Relaxed surfaces of Ta2AlC (P63/mmc)

Miller indices refer to the conventional cell with roughly a = 3.0 Å, c = 13.8 Å. A slab's termination, or an adsorbate's site, needn't be the most stable one. Unless it was free, the lattice is the bulk crystal's, which may come from another functional.

A (0001) slab (2 Al, 2 C and 4 Ta atoms), relaxed in LDA with the first 3 atoms held:
8
Lattice="3.0488 0 0 -1.5244 2.6403 0 0 0 26.4505" pbc="T T F"
C 0 0 10.887
Ta 1.524 0.88 12.126
Al 0 1.76 14.324
Al 1.524 0.88 7.461
Ta 0 1.76 9.655
Ta 1.524 0.88 16.542
C 0 0 17.784
Ta 0 1.76 18.967

A (10-10) slab (8 Al, 8 C and 16 Ta atoms), relaxed in LDA:
32
Lattice="3.0488 0 0 0 13.7483 0 0 0 26.3415" pbc="T T F"
Al 1.524 3.437 7.631
Ta 0 1.25 8.515
Ta 0 5.624 8.515
C 1.524 6.979 9.086
C 1.524 13.643 9.086
Ta 0 8.07 10.096
Ta 0 12.553 10.096
Al 0 3.437 10.182
Al 1.524 10.311 10.921
Ta 1.524 1.215 10.975
Ta 1.524 5.659 10.975
C 0 6.908 11.85
C 0 13.714 11.85
Al 1.524 3.437 12.729
Ta 1.524 8.117 12.764
Ta 1.524 12.505 12.764
Ta 0 1.243 13.577
Ta 0 5.631 13.577
Al 0 10.311 13.612
C 1.524 0.034 14.491
C 1.524 6.84 14.491
Al 0 3.437 15.421
Ta 0 8.089 15.366
Ta 0 12.533 15.366
Ta 1.524 1.196 16.245
Ta 1.524 5.678 16.245
Al 1.524 10.311 16.159
C 0 0.105 17.256
C 0 6.769 17.256
Ta 1.524 8.124 17.827
Ta 1.524 12.498 17.827
Al 0 10.311 18.711

A (10-11) slab (8 Al, 8 C and 16 Ta atoms), relaxed in LDA with the first 13 atoms held:
32
Lattice="3.0488 0 0 1.5244 13.9996 0 0 0 26.1538" pbc="T T F"
C 1.524 13.004 11.123
Ta 1.524 4.704 11.322
Ta 3.049 11.621 11.754
Al 1.524 9.296 12.204
C 3.049 5.755 12.42
Al 1.524 2.213 12.636
Ta 1.524 13.889 13.086
Ta 1.524 6.806 13.518
C 3.049 12.506 13.716
Ta 3.049 4.206 13.915
Ta 1.524 11.123 14.347
Al 3.049 8.798 14.797
C 1.524 5.257 15.013
Al 1.524 3.155 7.575
Ta 3.049 0.857 8.069
C 3.049 13.424 8.386
Ta 3.049 5.114 8.868
Ta 1.525 12.176 9.172
Al 3.049 9.808 9.635
C 1.524 6.312 9.691
Al 3.049 2.687 10.111
Ta 1.524 0.375 10.503
Ta 3.049 7.244 10.839
Al 3.049 1.706 15.295
Ta 3.049 13.341 15.655
Ta 3.049 6.318 16.121
Ta 1.524 3.774 16.51
C 1.525 12.093 16.454
Ta 3.049 10.672 16.789
Al 1.525 8.401 17.37
C 3.049 4.651 17.708
Ta 1.524 5.825 18.503

A (20-21) slab (16 Al, 16 C and 32 Ta atoms), relaxed in LDA with the first 28 atoms held:
64
Lattice="3.0488 0 0 1.5244 27.6232 0 0 0 27.1741" pbc="T T F"
Ta 1.524 18.874 11.392
Al 1.524 2.832 11.62
C 3.049 13.181 11.73
Al 1.524 23.529 11.839
Ta 1.524 7.487 12.067
Ta 3.049 0.561 12.286
C 3.049 20.023 12.387
Ta 1.524 11.863 12.487
Ta 3.049 4.936 12.707
Al 1.524 16.518 12.934
C 3.049 26.866 13.044
Al 3.049 9.591 13.153
Ta 1.524 21.173 13.381
Ta 3.049 14.246 13.6
C 1.524 6.086 13.701
Ta 1.524 25.548 13.802
Ta 3.049 18.622 14.021
Al 3.049 2.58 14.249
C 1.524 12.928 14.358
Al 3.049 23.276 14.468
Ta 3.049 7.235 14.696
Ta 1.524 0.308 14.915
C 1.524 19.771 15.015
Ta 3.049 11.611 15.116
Ta 1.524 4.684 15.335
Al 3.049 16.265 15.563
C 1.524 26.614 15.672
Al 1.524 9.339 15.782
Ta 3.049 5.445 7.656
Al 1.524 17.012 7.838
C 1.525 6.689 8.335
Ta 3.049 14.758 8.521
Ta 3.049 19.095 8.938
Al 3.049 2.985 9.027
C 1.524 13.359 8.966
Ta 3.049 7.674 9.446
C 1.524 20.384 9.645
Ta 1.524 0.774 9.813
Ta 3.049 12.179 9.866
Ta 1.524 5.18 10.074
C 1.524 27.013 10.281
Al 3.049 16.761 10.382
Al 1.525 9.857 10.451
Ta 3.049 21.369 10.757
Ta 1.524 14.49 10.979
C 3.049 6.339 11.08
Ta 3.049 25.847 11.196
Ta 3.049 20.911 15.999
Ta 1.524 13.939 16.215
C 3.049 5.721 16.419
Ta 3.049 25.304 16.419
Ta 1.524 18.422 16.645
Al 1.524 2.299 16.865
Al 1.524 23.032 17.016
C 3.049 12.762 17.123
Ta 1.524 6.978 17.155
Ta 1.524 27.613 17.541
Ta 1.524 11.367 17.582
C 3.049 19.409 17.753
Al 3.049 9.087 18.263
C 3.048 26.441 18.439
Ta 1.524 20.7 18.458
Ta 1.524 25.04 18.882
Al 3.049 22.782 19.561
